Relaxed surfaces of Ba6HfMnMo2Mg2O18 (I4/mmm)

Miller indices refer to the conventional cell with roughly a = 5.7 Å, c = 24.3 Å. A slab's termination, or an adsorbate's site, needn't be the most stable one. Unless it was free, the lattice is the bulk crystal's, which may come from another functional.

A (001) slab (12 Ba, 2 Hf, 4 Mg, 2 Mn, 4 Mo and 36 O atoms), relaxed in r2SCAN+U with the first 20 atoms held:
60
Lattice="8.0749 0 0 0 8.0749 0 0 0 26.1537" pbc="T T F"
O 2.16 0 6.719
O 5.912 -0.001 6.719
O 4.035 1.879 6.727
O 0 2.159 6.723
O 1.876 4.037 6.721
Mg 4.041 4.038 6.717
O 6.197 4.038 6.723
O 8.073 5.914 6.724
O 4.038 6.197 6.728
Mg 0.001 8.074 6.715
Mo 4.036 0.001 6.915
Mo 0 4.037 6.914
O 4.036 0.001 8.739
Ba 2.019 2.019 8.691
Ba 6.056 2.019 8.682
O 0.001 4.037 8.739
Ba 2.02 6.055 8.683
Ba 6.056 6.056 8.69
O 0 0 8.8
O 4.036 4.037 8.802
Mo 0 0 10.72
Mo 4.037 4.038 10.72
O 1.912 -0.001 10.756
O 6.163 0.001 10.757
O 8.074 1.912 10.757
O 4.038 2.126 10.757
O 2.125 4.038 10.757
O 5.949 4.037 10.756
O 4.037 5.949 10.757
O 0.001 6.163 10.757
Mg 4.037 0 10.9
Mg 0 4.038 10.9
O 0 0 12.725
O 4.037 4.038 12.725
Ba 2.019 2.019 12.804
Ba 6.056 2.019 12.803
Ba 2.019 6.056 12.803
Ba 6.056 6.056 12.804
O 4.037 0 12.935
O 0 4.038 12.935
Hf 0 0 14.907
O 2.079 0 14.868
Mn 4.038 0 14.856
O 5.996 0 14.868
O 4.037 1.959 14.868
O 0 2.079 14.868
Mn -0.001 4.038 14.855
O 1.958 4.037 14.868
Hf 4.037 4.037 14.907
O 6.117 4.038 14.867
O 0 5.995 14.868
O 4.038 6.117 14.867
O 4.037 0 16.764
Ba 2.018 2.018 16.784
Ba 6.057 2.018 16.786
O 0 4.037 16.763
Ba 2.019 6.056 16.787
Ba 6.055 6.056 16.783
O 4.038 4.037 16.926
O 0.001 8.074 16.926

A (001) slab with OH added as an adsorbate (12 Ba, 1 H, 2 Hf, 4 Mg, 2 Mn, 4 Mo and 37 O atoms, net moment 1 μB), relaxed in r2SCAN+U with the first 20 atoms held:
62
Lattice="8.0749 0 0 0 8.0749 0 0 0 26.1537" pbc="T T F"
O 4.039 4.037 6.715
O 0.001 8.074 6.715
Ba 6.056 2.019 6.849
Ba 2.019 6.056 6.849
O 4.037 -0.001 6.876
Ba 2.019 2.018 6.852
O 0 4.037 6.876
Ba 6.056 6.056 6.853
Hf 0 0 8.735
Hf 4.037 4.037 8.736
O 2.08 0 8.77
Mn 4.038 0 8.785
O 5.995 0 8.77
O 4.038 1.958 8.77
O 0 2.079 8.77
Mn 0 4.038 8.785
O 1.958 4.037 8.769
O 6.117 4.037 8.77
O 0 5.995 8.77
O 4.038 6.117 8.77
O 4.037 0 10.712
O 0.001 4.038 10.703
Ba 2.023 2.012 10.835
Ba 6.053 2.014 10.835
Ba 2.022 6.062 10.835
Ba 6.053 6.061 10.835
O 4.039 4.037 10.916
O -0.001 8.073 10.914
Mg 0.006 4.037 12.737
Mg 4.039 -0.001 12.795
O 1.915 0 12.887
O 6.156 0 12.883
Mo 8.074 0.001 12.914
O 8.073 1.909 12.869
O 4.041 2.122 12.88
O 2.129 4.038 12.876
Mo 4.034 4.038 12.91
O 5.95 4.037 12.884
O 4.039 5.953 12.879
O 0.001 6.166 12.876
O 8.06 0.006 14.827
O 4.036 4.038 14.827
Ba 2.077 1.964 14.942
Ba 6.021 2 14.93
O 0.014 4.035 14.877
Ba 6.029 6.069 14.922
Ba 2.079 6.111 14.954
O 4.036 0.003 15.053
Mo 0.015 4.034 16.687
O 3.984 1.873 16.889
O 0.01 2.16 16.899
O 1.878 4.039 16.908
Mg 4.021 4.027 16.898
O 6.203 4.045 16.892
O 0.014 5.927 16.893
O 4.009 6.196 16.893
Mg 8.063 8.07 16.905
O 2.026 0.009 17.017
Mo 4.22 8.055 17.028
O 6.018 8.066 16.965
O 3.985 0.031 18.912
H 3.203 0.447 19.285

A (001) slab with OH added as an adsorbate (12 Ba, 1 H, 2 Hf, 4 Mg, 2 Mn, 4 Mo and 37 O atoms, net moment 1 μB), relaxed in r2SCAN+U with the first 20 atoms held:
62
Lattice="8.0749 0 0 0 8.0749 0 0 0 26.1537" pbc="T T F"
O 4.039 4.037 6.715
O 0.001 8.074 6.715
Ba 6.056 2.019 6.849
Ba 2.019 6.056 6.849
O 4.037 -0.001 6.876
Ba 2.019 2.018 6.852
O 0 4.037 6.876
Ba 6.056 6.056 6.853
Hf 0 0 8.735
Hf 4.037 4.037 8.736
O 2.08 0 8.77
Mn 4.038 0 8.785
O 5.995 0 8.77
O 4.038 1.958 8.77
O 0 2.079 8.77
Mn 0 4.038 8.785
O 1.958 4.037 8.769
O 6.117 4.037 8.77
O 0 5.995 8.77
O 4.038 6.117 8.77
O 4.036 0 10.712
O 0.002 4.038 10.704
Ba 2.022 2.012 10.834
Ba 6.053 2.014 10.834
Ba 2.022 6.062 10.834
Ba 6.053 6.061 10.835
O 8.074 -0.001 10.914
O 4.04 4.037 10.914
Mg 0.005 4.037 12.737
Mg 4.039 -0.001 12.795
O 6.156 0 12.886
Mo 8.074 0 12.914
O 8.073 1.909 12.871
O 4.041 2.121 12.878
O 2.13 4.038 12.876
Mo 4.034 4.037 12.908
O 5.95 4.036 12.883
O 4.04 5.953 12.878
O 0 6.166 12.874
O 1.915 8.074 12.888
O 8.061 0.003 14.829
O 4.038 4.037 14.824
Ba 2.079 1.965 14.942
Ba 6.022 2 14.928
O 0.015 4.037 14.878
Ba 6.029 6.071 14.923
Ba 2.08 6.109 14.951
O 4.033 0 15.056
Mo 0.018 4.034 16.686
Mg 8.067 0.003 16.907
O 3.987 1.875 16.88
O 0.012 2.159 16.896
O 1.881 4.04 16.907
Mg 4.023 4.031 16.898
O 6.207 4.046 16.894
O 0.015 5.927 16.897
O 4.007 6.196 16.878
O 2.03 0.009 17.037
Mo 4.221 8.06 17.029
O 6.017 8.073 16.979
O 3.986 0.008 18.914
H 3.111 0.164 19.278

A (001) slab with O added as an adsorbate (12 Ba, 2 Hf, 4 Mg, 2 Mn, 4 Mo and 37 O atoms), relaxed in r2SCAN+U with the first 20 atoms held:
61
Lattice="8.0749 0 0 0 8.0749 0 0 0 26.1537" pbc="T T F"
O 4.039 4.037 6.715
O 0.001 8.074 6.715
Ba 6.056 2.019 6.849
Ba 2.019 6.056 6.849
O 4.037 -0.001 6.876
Ba 2.019 2.018 6.852
O 0 4.037 6.876
Ba 6.056 6.056 6.853
Hf 0 0 8.735
Hf 4.037 4.037 8.736
O 2.08 0 8.77
Mn 4.038 0 8.785
O 5.995 0 8.77
O 4.038 1.958 8.77
O 0 2.079 8.77
Mn 0 4.038 8.785
O 1.958 4.037 8.769
O 6.117 4.037 8.77
O 0 5.995 8.77
O 4.038 6.117 8.77
O 4.038 0 10.703
O 0 4.038 10.709
Ba 2.015 2.02 10.833
Ba 6.061 2.02 10.834
Ba 2.015 6.056 10.835
Ba 6.06 6.056 10.835
O 0 0.002 10.92
O 4.038 4.037 10.909
Mg 4.038 0.005 12.735
Mg 0 4.04 12.767
Mo 0 0.008 12.922
O 1.909 0.005 12.877
O 6.166 0.005 12.877
O 8.074 1.918 12.892
O 4.039 2.125 12.869
O 2.122 4.038 12.872
Mo 4.038 4.031 12.904
O 5.954 4.038 12.874
O 4.037 5.95 12.874
O 0.001 6.165 12.895
O 4.037 4.031 14.812
O 0 0.005 14.851
O 4.039 0.002 14.879
Ba 2.027 6.045 14.923
Ba 6.051 6.045 14.918
Ba 2.006 2.051 14.962
Ba 6.068 2.053 14.97
O 0.002 4.035 14.994
Mo 4.038 8.066 16.7
O 6.189 4.051 16.847
O 4.033 1.869 16.895
O 0.006 1.978 16.945
Mg 4.036 4.041 16.891
O 1.888 4.055 16.85
Mo 0.002 4.162 16.875
O 4.042 6.181 16.878
O 2.168 8.041 16.909
O 5.911 8.047 16.906
Mg 8.074 7.995 16.932
O 8.07 5.967 17.024
O 0.001 2.719 18.183

A (001) slab with O added as an adsorbate (12 Ba, 2 Hf, 4 Mg, 2 Mn, 4 Mo and 37 O atoms, net moment 2 μB), relaxed in r2SCAN+U with the first 20 atoms held:
61
Lattice="8.0749 0 0 0 8.0749 0 0 0 26.1537" pbc="T T F"
O 4.039 4.037 6.715
O 0.001 8.074 6.715
Ba 6.056 2.019 6.849
Ba 2.019 6.056 6.849
O 4.037 -0.001 6.876
Ba 2.019 2.018 6.852
O 0 4.037 6.876
Ba 6.056 6.056 6.853
Hf 0 0 8.735
Hf 4.037 4.037 8.736
O 2.08 0 8.77
Mn 4.038 0 8.785
O 5.995 0 8.77
O 4.038 1.958 8.77
O 0 2.079 8.77
Mn 0 4.038 8.785
O 1.958 4.037 8.769
O 6.117 4.037 8.77
O 0 5.995 8.77
O 4.038 6.117 8.77
O 0 4.033 10.707
O 4.038 8.074 10.703
Ba 2.015 2.018 10.832
Ba 6.061 2.019 10.834
Ba 2.02 6.055 10.839
Ba 6.054 6.056 10.837
O 4.039 4.058 10.924
O 8.074 8.068 10.906
Mg 4.039 0.011 12.742
Mg 0.001 4.03 12.748
O 8.069 1.9 12.881
O 4.04 2.128 12.862
O 2.131 4.039 12.887
Mo 4.042 4.029 12.926
O 5.946 4.037 12.888
O 4.041 5.967 12.927
O 8.073 6.152 12.878
O 1.906 8.071 12.853
O 6.165 8.07 12.856
Mo 8.069 8.06 12.908
O 4.039 4.008 14.84
O 0.005 8.052 14.832
Ba 2.03 1.945 14.911
O 0.004 4.015 14.893
O 4.044 8.049 14.888
Ba 6.022 1.932 14.976
Ba 2.063 6.092 14.964
Ba 6.038 6.067 14.968
O 3.933 1.672 16.743
Mo 0.013 3.995 16.702
O 0.013 2.119 16.9
O 1.889 3.983 16.898
Mg 4.012 4.028 16.892
O 6.194 3.992 16.902
O 0.025 5.878 16.925
O 3.993 6.119 16.926
O 6.018 7.999 16.946
Mg 8.068 8.049 16.944
O 2.097 7.996 17.04
Mo 4.223 7.924 17.351
O 4.191 8.028 19.027

A (001) slab with O added as an adsorbate (12 Ba, 2 Hf, 4 Mg, 2 Mn, 4 Mo and 37 O atoms, net moment 2 μB), relaxed in r2SCAN+U with the first 20 atoms held:
61
Lattice="8.0749 0 0 0 8.0749 0 0 0 26.1537" pbc="T T F"
O 4.039 4.037 6.715
O 0.001 8.074 6.715
Ba 6.056 2.019 6.849
Ba 2.019 6.056 6.849
O 4.037 -0.001 6.876
Ba 2.019 2.018 6.852
O 0 4.037 6.876
Ba 6.056 6.056 6.853
Hf 0 0 8.735
Hf 4.037 4.037 8.736
O 2.08 0 8.77
Mn 4.038 0 8.785
O 5.995 0 8.77
O 4.038 1.958 8.77
O 0 2.079 8.77
Mn 0 4.038 8.785
O 1.958 4.037 8.769
O 6.117 4.037 8.77
O 0 5.995 8.77
O 4.038 6.117 8.77
O 4.037 -0.001 10.704
O -0.001 4.033 10.707
Ba 2.015 2.018 10.835
Ba 6.061 2.018 10.832
Ba 2.02 6.056 10.837
Ba 6.055 6.056 10.839
O 4.037 4.058 10.924
O 0.003 8.068 10.907
Mg 4.037 0.011 12.745
Mg 0 4.029 12.747
O 0.005 1.901 12.88
O 4.038 2.128 12.863
O 2.128 4.039 12.885
Mo 4.032 4.03 12.925
O 5.944 4.038 12.89
O 4.034 5.967 12.923
O 0.003 6.153 12.879
Mo 0.004 8.062 12.911
O 1.911 8.069 12.863
O 6.168 8.073 12.854
O 4.031 4.013 14.839
O 8.066 8.051 14.832
Ba 6.043 1.947 14.921
O 8.072 4.017 14.892
O 4.022 8.058 14.903
Ba 2.051 1.936 14.974
Ba 2.039 6.068 14.972
Ba 6.013 6.092 14.952
O 4.136 1.678 16.736
Mo 8.061 4.001 16.703
O 8.058 2.115 16.902
O 1.877 3.987 16.904
Mg 4.065 4.034 16.89
O 6.182 3.981 16.891
O 8.043 5.873 16.922
O 4.083 6.126 16.93
Mg 0.006 8.046 16.948
O 2.051 7.996 16.955
O 5.985 7.987 17.047
Mo 3.848 7.938 17.346
O 3.891 8.052 19.021

A (001) slab with O2H added as an adsorbate (12 Ba, 1 H, 2 Hf, 4 Mg, 2 Mn, 4 Mo and 38 O atoms, net moment 1 μB), relaxed in r2SCAN+U with the first 20 atoms held:
63
Lattice="8.0749 0 0 0 8.0749 0 0 0 26.1537" pbc="T T F"
O 4.039 4.037 6.715
O 0.001 8.074 6.715
Ba 6.056 2.019 6.849
Ba 2.019 6.056 6.849
O 4.037 -0.001 6.876
Ba 2.019 2.018 6.852
O 0 4.037 6.876
Ba 6.056 6.056 6.853
Hf 0 0 8.735
Hf 4.037 4.037 8.736
O 2.08 0 8.77
Mn 4.038 0 8.785
O 5.995 0 8.77
O 4.038 1.958 8.77
O 0 2.079 8.77
Mn 0 4.038 8.785
O 1.958 4.037 8.769
O 6.117 4.037 8.77
O 0 5.995 8.77
O 4.038 6.117 8.77
O 4.038 0 10.706
O 0 4.037 10.703
Ba 2.021 2.017 10.838
Ba 6.055 2.017 10.839
Ba 2.02 6.057 10.838
Ba 6.055 6.058 10.838
O -0.001 -0.001 10.913
O 4.037 4.037 10.913
Mg 0 4.037 12.74
Mg 4.037 8.074 12.761
Mo 0 0 12.914
O 6.163 0 12.879
O 8.074 1.911 12.877
O 4.038 2.125 12.88
O 2.126 4.037 12.879
Mo 4.038 4.037 12.914
O 5.949 4.036 12.877
O 4.036 5.95 12.878
O 0.001 6.162 12.879
O 1.912 8.074 12.877
O 0.003 0 14.831
O 4.039 4.04 14.832
O 8.074 4.036 14.898
O 4.034 8.07 14.928
Ba 2.032 2.005 14.957
Ba 6.044 2.005 14.965
Ba 2.027 6.065 14.961
Ba 6.047 6.067 14.952
Mo -0.001 4.037 16.718
Mo 4.039 8.06 16.786
Mg 0.001 0 16.903
O 2.149 0.001 16.908
O 5.927 0 16.896
O 4.036 1.9 16.896
O 0.001 2.162 16.929
O 1.875 4.04 16.923
Mg 4.037 4.031 16.904
O 6.2 4.037 16.928
O 8.073 5.915 16.921
O 4.044 6.181 16.916
O 3.942 0.195 19.039
O 4.985 7.754 19.709
H 4.811 8.033 20.627

A (001) slab with O2H added as an adsorbate (12 Ba, 1 H, 2 Hf, 4 Mg, 2 Mn, 4 Mo and 38 O atoms, net moment 1 μB), relaxed in r2SCAN+U with the first 20 atoms held:
63
Lattice="8.0749 0 0 0 8.0749 0 0 0 26.1537" pbc="T T F"
O 4.039 4.037 6.715
O 0.001 8.074 6.715
Ba 6.056 2.019 6.849
Ba 2.019 6.056 6.849
O 4.037 -0.001 6.876
Ba 2.019 2.018 6.852
O 0 4.037 6.876
Ba 6.056 6.056 6.853
Hf 0 0 8.735
Hf 4.037 4.037 8.736
O 2.08 0 8.77
Mn 4.038 0 8.785
O 5.995 0 8.77
O 4.038 1.958 8.77
O 0 2.079 8.77
Mn 0 4.038 8.785
O 1.958 4.037 8.769
O 6.117 4.037 8.77
O 0 5.995 8.77
O 4.038 6.117 8.77
O 4.039 -0.001 10.71
O 0 4.035 10.703
Ba 2.022 2.017 10.835
Ba 6.053 2.016 10.835
Ba 2.021 6.058 10.836
Ba 6.054 6.058 10.837
O -0.001 0.002 10.918
O 4.036 4.039 10.912
Mg 0 4.03 12.737
Mg 4.037 0.002 12.77
Mo 0.003 0.013 12.916
O 6.162 0.001 12.893
O 0.004 1.911 12.877
O 4.036 2.118 12.878
O 2.126 4.035 12.871
Mo 4.037 4.026 12.91
O 5.946 4.032 12.868
O 4.037 5.953 12.894
O 0.001 6.165 12.881
O 1.917 8.073 12.886
O 0.009 0.003 14.836
O 4.034 4.028 14.819
O 8.067 4.028 14.875
Ba 2.002 6.057 14.906
Ba 6.067 6.059 14.906
O 4.028 0.046 15.032
Ba 2.052 1.978 15.002
Ba 6.026 1.974 14.998
Mo 8.071 4.04 16.696
O 0.002 2.16 16.901
O 1.874 4.052 16.875
Mg 4.013 4.06 16.865
O 6.206 4.065 16.896
O 0.011 5.927 16.876
O 4.03 6.071 16.9
Mo 4.032 7.873 16.905
O 5.907 8.039 16.922
Mg 8.064 8.063 16.929
O 4.106 2.038 17.014
O 2.177 8.066 16.952
H 4.428 2.028 17.948
O 4.091 0.189 18.938
O 4.518 1.27 19.487

A (001) slab with O2H added as an adsorbate (12 Ba, 1 H, 2 Hf, 4 Mg, 2 Mn, 4 Mo and 38 O atoms, net moment 1 μB), relaxed in r2SCAN+U with the first 20 atoms held:
63
Lattice="8.0749 0 0 0 8.0749 0 0 0 26.1537" pbc="T T F"
O 4.039 4.037 6.715
O 0.001 8.074 6.715
Ba 6.056 2.019 6.849
Ba 2.019 6.056 6.849
O 4.037 -0.001 6.876
Ba 2.019 2.018 6.852
O 0 4.037 6.876
Ba 6.056 6.056 6.853
Hf 0 0 8.735
Hf 4.037 4.037 8.736
O 2.08 0 8.77
Mn 4.038 0 8.785
O 5.995 0 8.77
O 4.038 1.958 8.77
O 0 2.079 8.77
Mn 0 4.038 8.785
O 1.958 4.037 8.769
O 6.117 4.037 8.77
O 0 5.995 8.77
O 4.038 6.117 8.77
O 4.037 0 10.71
O 0.002 4.037 10.704
Ba 2.019 2.013 10.835
Ba 6.057 2.013 10.835
Ba 2.019 6.062 10.835
Ba 6.057 6.061 10.836
O 4.037 4.038 10.92
O 8.073 8.074 10.91
Mg 0.005 4.036 12.739
Mg 4.039 0.001 12.772
Mo 0.001 0 12.917
O 6.152 0 12.883
O 0 1.91 12.869
O 4.04 2.119 12.891
O 2.131 4.038 12.881
Mo 4.037 4.036 12.912
O 5.948 4.035 12.877
O 4.039 5.955 12.894
O 0.003 6.164 12.871
O 1.92 8.074 12.882
O 8.065 0.002 14.81
O 4.042 4.035 14.836
Ba 6.025 1.996 14.939
O 0.003 4.031 14.879
Ba 2.079 6.103 14.948
Ba 6.027 6.077 14.932
Ba 2.077 1.967 14.956
O 4.007 0.016 15.107
Mo 0.017 4.032 16.689
O 6.027 8.05 16.85
O 0.011 2.156 16.902
O 1.883 4.037 16.897
O 6.208 4.04 16.917
Mg 4.025 4.051 16.906
O 0.013 5.917 16.891
O 4.029 6.198 16.947
O 1.983 8.06 16.924
Mg 8.041 8.065 16.904
O 4.02 1.887 16.989
Mo 4.208 8.068 17.038
O 3.456 8.067 18.862
O 4.771 0.419 19.272
H 4.671 1.387 19.267
